Relaxed surfaces of W2As3 (C2/m)

Miller indices refer to the conventional cell with roughly a = 13.3 Å, b = 3.3 Å, c = 9.6 Å, beta = 124.8°. A slab's termination, or an adsorbate's site, needn't be the most stable one. Unless it was free, the lattice is the bulk crystal's, which may come from another functional.

A (100) slab with H added as an adsorbate (As24HW16), relaxed in r2SCAN with the first 22 atoms held:
41
Lattice="6.6381 0 0 0 9.6135 0 0 0 23.8245" pbc="T T F"
As 0 7.216 5.994
As 3.319 7.216 5.994
As 1.66 0.455 6.19
As 4.979 0.455 6.19
As 1.66 4.176 6.543
As 4.979 4.176 6.543
W 0 2.325 7.017
W 3.319 2.325 7.017
W 1.66 6.475 7.839
W 4.979 6.475 7.839
W 0 8.911 7.896
W 3.319 8.911 7.896
W 1.66 3.37 9.035
W 4.979 3.37 9.035
As 0 1.492 9.379
As 3.319 1.492 9.379
As 0 5.36 9.479
As 3.319 5.36 9.479
As 1.66 8.234 9.668
As 4.979 8.234 9.668
As 1.66 3.37 11.657
As 4.979 3.37 11.657
As 0.007 6.249 11.846
As 3.312 6.249 11.846
As 0.002 0.496 11.971
As 3.316 0.496 11.971
W 1.659 8.229 12.305
W 4.978 8.228 12.32
W 3.348 2.712 13.429
W 6.61 2.713 13.429
W 1.659 5.125 13.496
W 4.979 5.101 13.483
W 3.379 9.24 14.336
W 6.579 9.24 14.335
As 1.66 7.419 14.797
As 4.979 7.372 14.808
As 1.66 1.499 14.969
As 4.979 1.517 15.176
As 3.331 4.399 15.336
As 6.627 4.399 15.336
H 1.66 1.959 16.405

A (100) slab with H added as an adsorbate (As24HW16), relaxed in r2SCAN with the first 22 atoms held:
41
Lattice="6.6381 0 0 0 9.6135 0 0 0 23.8245" pbc="T T F"
As 0 7.216 5.994
As 3.319 7.216 5.994
As 1.66 0.455 6.19
As 4.979 0.455 6.19
As 1.66 4.176 6.543
As 4.979 4.176 6.543
W 0 2.325 7.017
W 3.319 2.325 7.017
W 1.66 6.475 7.839
W 4.979 6.475 7.839
W 0 8.911 7.896
W 3.319 8.911 7.896
W 1.66 3.37 9.035
W 4.979 3.37 9.035
As 0 1.492 9.379
As 3.319 1.492 9.379
As 0 5.36 9.479
As 3.319 5.36 9.479
As 1.66 8.234 9.668
As 4.979 8.234 9.668
As 1.66 3.37 11.657
As 4.979 3.37 11.657
As 0 6.253 11.845
As 3.32 6.257 11.836
As 0 0.512 11.914
As 3.32 0.515 11.934
W 1.662 8.243 12.273
W 4.979 8.244 12.271
W 0 2.672 13.439
W 3.318 2.701 13.42
W 1.658 5.136 13.478
W 4.98 5.136 13.478
W 3.319 9.31 14.29
W 0.001 9.326 14.383
As 4.965 7.449 14.743
As 1.669 7.45 14.747
As 1.684 1.578 15.171
As 4.952 1.581 15.171
As 0 4.385 15.311
As 3.32 4.417 15.316
H 6.601 9.1 16.09
